Relaxed structures from a DFT study of the reaction PHC(CH3)3* → PH* + H* + CH2C(CH3)2(g) (β-hydride elimination; the group's β H atom goes to a surface Si atom that is three or more bonds from its site) at the two atoms of one dimer (Si-PHC(CH3)3 and Si-H) on otherwise clean Si(001)-2×1

They can include metastable forms and reference structures, such as a clean host or a free molecule. Learned potentials proposed many of the starting structures, and made any amorphous part.

A slab (C4H43PSi112), relaxed in r2SCAN+rVV10 with the first 64 atoms held:
160
Lattice="15.3748 0 0 0 15.3748 0 0 0 27.5" pbc="T T F"
H 1.922 0.789 6
H 5.766 0.789 6
H 9.609 0.789 6
H 13.453 0.789 6
H 1.922 3.055 6
H 5.766 3.055 6
H 9.609 3.055 6
H 13.453 3.055 6
H 1.922 4.633 6
H 5.766 4.633 6
H 9.609 4.633 6
H 13.453 4.633 6
H 1.922 6.899 6
H 5.766 6.899 6
H 9.609 6.899 6
H 13.453 6.899 6
H 1.922 8.476 6
H 5.766 8.476 6
H 9.609 8.476 6
H 13.453 8.476 6
H 1.922 10.742 6
H 5.766 10.742 6
H 9.609 10.742 6
H 13.453 10.742 6
H 1.922 12.32 6
H 5.766 12.32 6
H 9.609 12.32 6
H 13.453 12.32 6
H 1.922 14.586 6
H 5.766 14.586 6
H 9.609 14.586 6
H 13.453 14.586 6
Si 1.922 1.922 6.968
Si 5.766 1.922 6.968
Si 9.609 1.922 6.968
Si 13.453 1.922 6.968
Si 1.922 5.766 6.968
Si 5.766 5.766 6.968
Si 9.609 5.766 6.968
Si 13.453 5.766 6.968
Si 1.922 9.609 6.968
Si 5.766 9.609 6.968
Si 9.609 9.609 6.968
Si 13.453 9.609 6.968
Si 1.922 13.453 6.968
Si 5.766 13.453 6.968
Si 9.609 13.453 6.968
Si 13.453 13.453 6.968
Si 0 1.922 8.327
Si 3.844 1.922 8.327
Si 7.687 1.922 8.327
Si 11.531 1.922 8.327
Si 0 5.766 8.327
Si 3.844 5.766 8.327
Si 7.687 5.766 8.327
Si 11.531 5.766 8.327
Si 0 9.609 8.327
Si 3.844 9.609 8.327
Si 7.687 9.609 8.327
Si 11.531 9.609 8.327
Si 0 13.453 8.327
Si 3.844 13.453 8.327
Si 7.687 13.453 8.327
Si 11.531 13.453 8.327
Si 3.909 0 9.683
Si 7.673 0 9.687
Si 11.596 0 9.682
Si 15.359 0 9.687
Si 3.868 3.844 9.687
Si 7.627 3.844 9.689
Si 11.539 3.842 9.684
Si 15.316 3.84 9.674
Si 3.908 7.687 9.686
Si 7.659 7.687 9.682
Si 11.584 7.687 9.68
Si 15.359 7.688 9.683
Si 3.869 11.531 9.688
Si 7.629 11.531 9.689
Si 11.542 11.533 9.683
Si 15.316 11.535 9.675
Si 1.956 0 10.943
Si 9.644 0.001 10.943
Si 1.893 3.84 10.933
Si 1.951 7.688 10.942
Si 9.625 7.688 10.933
Si 1.894 11.534 10.934
Si 9.579 3.852 10.958
Si 9.583 11.527 10.956
Si 5.794 0 11.146
Si 13.48 0 11.143
Si 13.426 3.829 11.119
Si 13.475 7.688 11.128
Si 13.427 11.546 11.12
Si 5.742 3.849 11.154
Si 5.79 7.687 11.153
Si 5.744 11.524 11.155
Si 1.92 1.924 12.268
Si 9.609 1.921 12.277
Si 1.914 5.759 12.261
Si 9.564 5.78 12.27
Si 1.915 9.615 12.263
Si 9.572 9.599 12.265
Si 1.92 13.451 12.268
Si 9.611 13.457 12.276
Si 13.451 1.922 12.549
Si 13.463 5.748 12.51
Si 13.462 9.628 12.512
Si 5.764 1.921 12.557
Si 5.779 5.768 12.573
Si 5.783 9.604 12.574
Si 5.765 13.454 12.557
Si 13.45 13.452 12.551
Si 11.434 5.792 13.733
Si 11.434 9.586 13.739
Si 3.733 1.815 13.809
Si 11.428 1.803 13.814
Si 0.103 2.031 13.802
Si 7.792 2.018 13.813
Si 0.091 5.633 13.784
Si 7.811 5.725 13.837
Si 3.728 5.864 13.795
Si 3.731 9.509 13.796
Si 0.092 9.74 13.785
Si 7.822 9.653 13.829
Si 0.103 13.342 13.802
Si 7.793 13.353 13.812
Si 3.734 13.559 13.808
Si 11.426 13.57 13.815
Si 0.978 -0.001 14.537
Si 2.843 3.842 14.543
Si 10.504 3.81 14.535
Si 0.926 7.687 14.486
Si 2.845 11.532 14.543
Si 10.498 11.565 14.544
Si 8.692 15.373 14.549
Si 8.396 7.694 15.04
Si 10.793 7.687 14.967
Si 8.296 3.853 15.238
Si 3.126 7.686 15.198
Si 8.289 11.52 15.244
Si 3.201 0 15.262
Si 10.918 0 15.281
Si 0.614 3.841 15.271
Si 0.616 11.532 15.271
H 5.84 6.468 16.185
H 11.383 7.678 16.336
H 5.734 9.067 16.317
C 5.871 6.451 17.279
P 8.298 7.936 17.289
C 5.758 8.97 17.407
H 8.767 6.614 17.541
H 6.421 5.558 17.584
H 4.838 6.362 17.634
C 6.514 7.714 17.84
H 4.722 8.922 17.754
H 6.22 9.871 17.814
C 6.548 7.637 19.37
H 7.105 6.762 19.713
H 5.527 7.556 19.753
H 7.006 8.526 19.806

A slab (C4H43PSi112), relaxed in r2SCAN+rVV10 with the first 64 atoms held:
160
Lattice="15.3748 0 0 0 15.3748 0 0 0 27.5" pbc="T T F"
H 1.922 0.789 6
H 5.766 0.789 6
H 9.609 0.789 6
H 13.453 0.789 6
H 1.922 3.055 6
H 5.766 3.055 6
H 9.609 3.055 6
H 13.453 3.055 6
H 1.922 4.633 6
H 5.766 4.633 6
H 9.609 4.633 6
H 13.453 4.633 6
H 1.922 6.899 6
H 5.766 6.899 6
H 9.609 6.899 6
H 13.453 6.899 6
H 1.922 8.476 6
H 5.766 8.476 6
H 9.609 8.476 6
H 13.453 8.476 6
H 1.922 10.742 6
H 5.766 10.742 6
H 9.609 10.742 6
H 13.453 10.742 6
H 1.922 12.32 6
H 5.766 12.32 6
H 9.609 12.32 6
H 13.453 12.32 6
H 1.922 14.586 6
H 5.766 14.586 6
H 9.609 14.586 6
H 13.453 14.586 6
Si 1.922 1.922 6.968
Si 5.766 1.922 6.968
Si 9.609 1.922 6.968
Si 13.453 1.922 6.968
Si 1.922 5.766 6.968
Si 5.766 5.766 6.968
Si 9.609 5.766 6.968
Si 13.453 5.766 6.968
Si 1.922 9.609 6.968
Si 5.766 9.609 6.968
Si 9.609 9.609 6.968
Si 13.453 9.609 6.968
Si 1.922 13.453 6.968
Si 5.766 13.453 6.968
Si 9.609 13.453 6.968
Si 13.453 13.453 6.968
Si 0 1.922 8.327
Si 3.844 1.922 8.327
Si 7.687 1.922 8.327
Si 11.531 1.922 8.327
Si 0 5.766 8.327
Si 3.844 5.766 8.327
Si 7.687 5.766 8.327
Si 11.531 5.766 8.327
Si 0 9.609 8.327
Si 3.844 9.609 8.327
Si 7.687 9.609 8.327
Si 11.531 9.609 8.327
Si 0 13.453 8.327
Si 3.844 13.453 8.327
Si 7.687 13.453 8.327
Si 11.531 13.453 8.327
Si 3.862 0 9.688
Si 7.624 0 9.683
Si 11.545 0 9.686
Si 15.311 0 9.681
Si 3.906 3.842 9.681
Si 7.673 3.842 9.687
Si 11.586 3.845 9.688
Si 15.355 3.843 9.683
Si 3.862 7.687 9.685
Si 7.63 7.687 9.679
Si 11.556 7.687 9.679
Si 15.31 7.687 9.68
Si 3.907 11.532 9.681
Si 7.673 11.532 9.687
Si 11.588 11.53 9.687
Si 15.355 11.533 9.683
Si 1.89 0 10.941
Si 9.575 0 10.945
Si 1.95 3.843 10.936
Si 1.89 7.687 10.936
Si 9.587 7.688 10.929
Si 1.95 11.535 10.934
Si 9.632 3.851 10.958
Si 9.634 11.528 10.957
Si 13.424 0 11.14
Si 5.794 3.837 11.138
Si 13.479 3.845 11.141
Si 5.745 7.686 11.137
Si 13.429 7.688 11.142
Si 5.795 11.535 11.139
Si 13.48 11.53 11.14
Si 5.741 15.373 11.147
Si 1.923 1.923 12.265
Si 9.609 1.92 12.277
Si 1.919 5.764 12.261
Si 9.638 5.782 12.266
Si 1.919 9.613 12.256
Si 9.644 9.598 12.262
Si 1.924 13.452 12.267
Si 9.61 13.456 12.279
Si 13.454 1.921 12.547
Si 5.761 5.761 12.54
Si 13.448 5.763 12.549
Si 5.763 9.61 12.54
Si 13.449 9.613 12.549
Si 13.455 13.453 12.547
Si 5.771 1.92 12.558
Si 5.772 13.451 12.559
Si 0.107 1.815 13.799
Si 7.797 1.802 13.821
Si 3.737 2.026 13.802
Si 11.431 2.021 13.806
Si 3.732 5.653 13.793
Si 11.417 5.714 13.792
Si 7.8 5.811 13.777
Si 0.104 5.873 13.796
Si 0.106 9.501 13.794
Si 7.806 9.563 13.771
Si 3.729 9.718 13.786
Si 11.419 9.666 13.793
Si 3.739 13.344 13.805
Si 11.433 13.351 13.808
Si 0.107 13.557 13.8
Si 7.798 13.566 13.825
Si 0.989 3.845 14.533
Si 8.721 3.812 14.538
Si 2.853 7.686 14.524
Si 0.991 11.527 14.533
Si 8.726 11.558 14.549
Si 2.85 15.372 14.536
Si 10.546 15.373 14.549
Si 8.493 7.694 15.048
Si 10.895 7.69 14.964
Si 10.933 3.864 15.222
Si 10.941 11.513 15.23
Si 0.627 -0.001 15.254
Si 3.214 3.844 15.257
Si 0.632 7.687 15.255
Si 3.216 11.524 15.257
Si 8.322 15.373 15.284
H 5.805 6.392 15.884
H 5.602 8.933 15.979
H 11.399 7.686 16.37
C 5.749 6.359 16.976
C 5.508 8.85 17.066
H 4.696 6.215 17.247
H 6.303 5.481 17.317
P 8.107 7.956 17.257
H 4.442 8.748 17.3
H 5.857 9.786 17.507
H 8.611 6.671 17.606
C 6.279 7.644 17.599
C 6.145 7.574 19.124
H 5.091 7.454 19.391
H 6.694 6.724 19.534
H 6.516 8.483 19.601

A slab (H35PSi112), relaxed in r2SCAN+rVV10 with the first 64 atoms held:
148
Lattice="15.3748 0 0 0 15.3748 0 0 0 27.5" pbc="T T F"
H 1.922 0.789 6
H 5.766 0.789 6
H 9.609 0.789 6
H 13.453 0.789 6
H 1.922 3.055 6
H 5.766 3.055 6
H 9.609 3.055 6
H 13.453 3.055 6
H 1.922 4.633 6
H 5.766 4.633 6
H 9.609 4.633 6
H 13.453 4.633 6
H 1.922 6.899 6
H 5.766 6.899 6
H 9.609 6.899 6
H 13.453 6.899 6
H 1.922 8.476 6
H 5.766 8.476 6
H 9.609 8.476 6
H 13.453 8.476 6
H 1.922 10.742 6
H 5.766 10.742 6
H 9.609 10.742 6
H 13.453 10.742 6
H 1.922 12.32 6
H 5.766 12.32 6
H 9.609 12.32 6
H 13.453 12.32 6
H 1.922 14.586 6
H 5.766 14.586 6
H 9.609 14.586 6
H 13.453 14.586 6
Si 1.922 1.922 6.968
Si 5.766 1.922 6.968
Si 9.609 1.922 6.968
Si 13.453 1.922 6.968
Si 1.922 5.766 6.968
Si 5.766 5.766 6.968
Si 9.609 5.766 6.968
Si 13.453 5.766 6.968
Si 1.922 9.609 6.968
Si 5.766 9.609 6.968
Si 9.609 9.609 6.968
Si 13.453 9.609 6.968
Si 1.922 13.453 6.968
Si 5.766 13.453 6.968
Si 9.609 13.453 6.968
Si 13.453 13.453 6.968
Si 0 1.922 8.327
Si 3.844 1.922 8.327
Si 7.687 1.922 8.327
Si 11.531 1.922 8.327
Si 0 5.766 8.327
Si 3.844 5.766 8.327
Si 7.687 5.766 8.327
Si 11.531 5.766 8.327
Si 0 9.609 8.327
Si 3.844 9.609 8.327
Si 7.687 9.609 8.327
Si 11.531 9.609 8.327
Si 0 13.453 8.327
Si 3.844 13.453 8.327
Si 7.687 13.453 8.327
Si 11.531 13.453 8.327
Si 3.867 0.004 9.697
Si 7.63 0.006 9.699
Si 11.522 0.009 9.707
Si 15.305 0 9.684
Si 3.898 3.834 9.667
Si 7.668 3.838 9.672
Si 11.615 3.828 9.66
Si 15.365 3.841 9.682
Si 3.857 7.695 9.674
Si 7.635 7.69 9.673
Si 11.58 7.705 9.66
Si 15.323 7.692 9.676
Si 3.905 11.528 9.69
Si 7.669 11.527 9.697
Si 11.56 11.521 9.711
Si 15.34 11.53 9.693
Si 1.887 -0.001 10.94
Si 1.957 3.841 10.941
Si 9.657 3.8 10.888
Si 1.897 7.689 10.941
Si 9.616 7.734 10.888
Si 1.942 11.533 10.939
Si 9.56 0.034 11.01
Si 9.603 11.502 11.01
Si 5.776 3.815 11.109
Si 13.49 3.838 11.13
Si 5.735 7.707 11.112
Si 13.445 7.702 11.13
Si 13.415 15.372 11.145
Si 5.749 0.012 11.169
Si 5.795 11.526 11.159
Si 13.458 11.524 11.161
Si 9.747 5.767 12.064
Si 1.916 1.92 12.269
Si 9.542 1.979 12.35
Si 1.949 5.765 12.266
Si 1.912 9.611 12.266
Si 1.914 13.453 12.27
Si 9.583 13.456 12.302
Si 5.738 5.759 12.445
Si 9.581 9.558 12.351
Si 13.453 1.924 12.55
Si 13.501 5.77 12.51
Si 5.778 1.94 12.594
Si 5.764 9.594 12.574
Si 13.426 9.601 12.578
Si 5.76 13.453 12.565
Si 13.435 13.454 12.565
Si 7.884 5.75 13.38
Si 11.453 5.774 13.681
Si 0.104 1.811 13.81
Si 3.729 2.032 13.804
Si 11.42 1.99 13.804
Si 3.77 5.658 13.801
Si 0.13 5.871 13.79
Si 0.098 9.496 13.805
Si 11.385 9.626 13.846
Si 3.725 9.721 13.799
Si 3.727 13.347 13.808
Si 11.404 13.357 13.828
Si 0.098 13.557 13.806
Si 7.776 13.55 13.838
Si 7.771 1.978 13.948
Si 7.745 9.451 13.926
Si 2.848 0.004 14.545
Si 0.999 3.841 14.536
Si 2.865 7.684 14.53
Si 0.984 11.526 14.537
Si 10.488 -0.001 14.571
Si 8.664 11.51 14.597
Si 10.776 3.934 14.972
Si 8.383 4.116 14.952
Si 8.433 7.36 14.956
Si 10.821 7.627 14.973
Si 8.282 0.033 15.246
Si 10.882 11.506 15.218
Si 3.225 3.847 15.262
Si 0.643 7.679 15.256
Si 3.208 11.531 15.267
Si 0.623 15.37 15.266
H 6.448 5.762 16.217
H 11.33 3.984 16.357
H 11.341 7.528 16.368
P 7.82 5.752 16.619
